Relaxed surfaces of MgSiO3 (Pnma)

Miller indices refer to the conventional cell with roughly a = 4.9 Å, b = 6.9 Å, c = 4.8 Å. A slab's termination, or an adsorbate's site, needn't be the most stable one. Unless it was free, the lattice is the bulk crystal's, which may come from another functional.

A (001) slab (12 Mg, 36 O and 12 Si atoms), relaxed in r2SCAN:
60
Lattice="4.9336 0 0 0 6.8993 0 0 0 28.1315" pbc="T T F"
O 3.362 3.217 6.818
O 2.733 6.289 7.089
O 4.628 1.005 7.37
Mg 1.76 1.09 7.415
Mg 2.019 4.508 7.496
Si 4.44 2.656 7.794
O 1.078 2.875 7.789
Si 4.074 6.479 7.939
O 0.188 5.295 7.959
O 1.645 0.471 9.28
O 4.043 2.741 9.437
O 2.459 4.64 9.536
O 4.011 6.813 9.619
Mg 0.578 5.259 9.949
Mg 0.389 1.527 10.388
Si 2.787 3.396 10.542
Si 2.639 0.19 10.577
O 2.51 1.801 11.09
O 1.162 3.778 11.334
O 1.214 6.498 11.46
O 3.686 3.902 11.843
O 3.576 6.599 11.989
O 0.009 1.708 12.353
Si 0.191 3.473 12.768
Mg 2.372 5.176 12.787
Si 0.163 6.852 12.874
Mg 2.957 1.671 13.063
O 0.345 5.163 13.346
O 1.655 3.1 13.745
O 1.616 0.364 13.862
O 4.083 3.08 14.234
O 4.122 0.343 14.351
O 2.812 5.179 14.75
Mg 0.49 1.773 15.032
Si 2.63 3.491 15.221
Mg 4.839 5.167 15.309
Si 2.658 6.87 15.327
O 2.476 1.736 15.742
O 1.11 3.743 16.107
O 1.219 6.441 16.253
O 3.681 3.845 16.636
O 3.629 6.564 16.762
O 0.043 1.643 17.005
Si 0.172 3.253 17.518
Si 0.321 0.048 17.554
Mg 2.856 1.916 17.707
Mg 3.044 5.083 18.147
O 1.544 3.53 18.476
O 4.926 5.703 18.56
O 1.576 0.702 18.659
O 4.112 2.972 18.816
O 2.655 5.048 20.137
Si 1.607 3.863 20.157
O 3.545 0.568 20.307
Si 1.973 0.788 20.302
Mg 4.486 5.835 20.599
O 2.161 2.438 20.726
Mg 4.227 2.353 20.681
O 0.267 4.053 21.007
O 0.896 0.226 21.277

A (001) slab (36 Mg, 108 O and 36 Si atoms), relaxed in r2SCAN:
180
Lattice="6.8993 0 0 0 14.8007 0 0 0 28.1315" pbc="T T F"
O 3.376 6.317 6.834
O 3.023 14.076 6.827
O 2.795 2.01 6.854
O 6.272 7.124 7.031
O 2.934 11.639 6.994
O 6.271 2.187 7.124
O 6.251 12.164 7.065
Mg 1.319 12.953 7.237
O 1.052 5.212 7.339
O 2.808 8.838 7.279
O 0.939 0.206 7.394
Mg 4.461 7.862 7.424
Mg 0.953 8.211 7.371
Mg 4.445 12.92 7.361
Si 2.567 0.598 7.542
Mg 4.456 2.968 7.537
Mg 1.144 3.158 7.471
O 0.896 10.214 7.505
Si 2.574 10.332 7.784
O 5.358 4.678 7.877
Si 2.647 5.467 7.903
Si 6.49 5.779 7.868
O 5.192 9.758 7.911
Si 6.358 10.836 7.939
Si 6.453 0.84 7.961
O 5.242 14.644 8.033
O 2.881 3.939 8.382
O 0.827 13.032 9.207
O 2.843 0.742 9.254
O 0.43 3.325 9.326
O 0.485 8.249 9.262
O 2.545 6.072 9.443
O 4.484 7.541 9.439
O 4.315 12.496 9.351
O 4.739 2.362 9.525
O 6.698 5.917 9.545
O 2.789 10.497 9.457
O 6.871 0.904 9.615
O 6.566 10.908 9.64
Mg 5.4 4.29 9.879
Mg 5.136 9.344 9.952
Mg 5.002 14.314 9.98
Mg 1.874 4.375 10.272
Mg 1.49 14.509 10.296
Si 3.448 2.074 10.472
Si 0.21 7.217 10.54
Si 3.341 7.153 10.541
Mg 1.373 9.52 10.459
Si 3.357 11.946 10.522
Si 0.267 12.187 10.542
Si 0.186 2.273 10.576
O 1.836 2.272 11
O 1.818 12.109 11.14
O 3.754 3.731 11.226
O 1.772 7.456 11.154
O 6.498 13.556 11.329
O 3.844 8.629 11.418
O 6.491 8.671 11.434
O 3.779 13.527 11.403
O 6.462 3.624 11.491
O 3.947 1.142 11.749
O 3.886 6.137 11.757
O 3.979 11.034 11.767
O 6.593 6.263 11.924
O 6.626 1.301 11.994
O 6.649 11.205 12.02
O 1.71 4.856 12.262
O 1.705 14.711 12.317
O 1.745 9.822 12.398
Si 3.482 4.717 12.71
Mg 5.164 7.462 12.719
Mg 5.176 2.509 12.779
Si 6.86 4.739 12.804
Si 3.493 9.632 12.772
Mg 5.178 12.355 12.77
Si 3.468 14.533 12.769
Si 6.838 9.686 12.881
Si 6.87 14.587 12.859
Mg 1.672 1.925 13.032
Mg 1.66 6.87 13.049
Mg 1.657 11.782 13.094
O 5.159 4.555 13.292
O 5.185 14.387 13.319
O 5.167 9.509 13.372
O 3.122 3.216 13.677
O 3.095 8.172 13.732
O 3.09 13.098 13.771
O 0.385 3.269 13.853
O 0.343 8.228 13.855
O 0.365 13.139 13.859
O 3.087 0.802 14.174
O 0.354 5.703 14.247
O 3.085 5.741 14.172
O 3.104 10.694 14.253
O 0.349 0.747 14.361
O 0.362 10.632 14.361
O 5.203 2.078 14.731
O 5.171 7.028 14.68
O 5.178 11.939 14.77
Mg 1.795 4.398 14.952
Mg 1.81 9.308 14.975
Mg 1.786 14.27 15.049
Si 3.503 2.27 15.212
Si 3.499 7.21 15.176
Si 3.494 12.131 15.232
Mg 5.196 0.04 15.28
Si 6.886 2.252 15.311
Mg 5.185 4.987 15.274
Si 6.86 7.162 15.262
Mg 5.159 9.897 15.346
Si 6.881 12.068 15.325
O 1.756 2.385 15.737
O 1.706 7.332 15.67
O 1.747 12.265 15.771
O 3.744 3.799 16.052
O 3.69 8.729 16.063
O 3.759 13.638 16.106
O 6.451 3.66 16.261
O 6.343 8.548 16.342
O 6.442 13.496 16.295
O 3.891 1.172 16.541
O 6.506 6.135 16.58
O 3.863 6.193 16.636
O 6.577 11.078 16.71
O 6.615 1.264 16.803
O 1.677 4.962 16.838
O 3.856 11.085 16.76
O 1.62 9.617 16.935
O 1.64 14.622 17.077
Si 0.12 4.68 17.469
Si 3.223 4.761 17.477
Si 3.169 9.718 17.535
Si 3.308 14.612 17.501
Mg 2.091 7.083 17.619
Si 0.085 9.476 17.565
Si 0.019 14.42 17.588
Mg 1.622 1.891 17.726
Mg 1.944 12.057 17.787
Mg 4.991 1.848 18.126
Mg 5.298 6.926 18.069
Mg 5.33 11.834 18.121
O 3.714 3.473 18.445
O 3.754 8.431 18.431
O 0.901 3.556 18.536
O 3.462 13.24 18.477
O 5.589 14.697 18.49
O 5.933 5.114 18.606
O 0.646 8.011 18.631
O 3.063 0.886 18.725
O 6.018 10.014 18.736
O 2.865 5.732 18.788
O 0.601 13.104 18.826
O 2.601 10.571 18.864
O 0.589 1.443 19.639
O 5.029 2.235 20.132
Si 0.819 2.985 20.085
Si 3.887 3.327 20.129
O 5.165 7.288 20.125
Si 3.982 8.344 20.127
O 5.093 12.173 20.057
Si 3.887 13.176 20.125
Si 0.877 7.859 20.311
Mg 5.892 0.514 20.496
Si 0.876 12.948 20.543
Mg 2.315 0.702 20.568
O 2.421 2.754 20.639
Mg 5.897 5.4 20.614
O 2.555 7.705 20.562
Mg 2.444 5.692 20.694
Mg 5.898 10.442 20.722
O 2.503 12.551 20.702
Mg 2.128 10.494 20.835
O 0.618 6.393 20.872
O 4.083 14.537 20.936
O 4.087 4.661 20.987
O 4.085 9.678 20.998
O 0.538 9.185 21.078
O 0.124 3.859 21.158
O 0.413 11.62 21.241
O 0.648 14.363 21.222
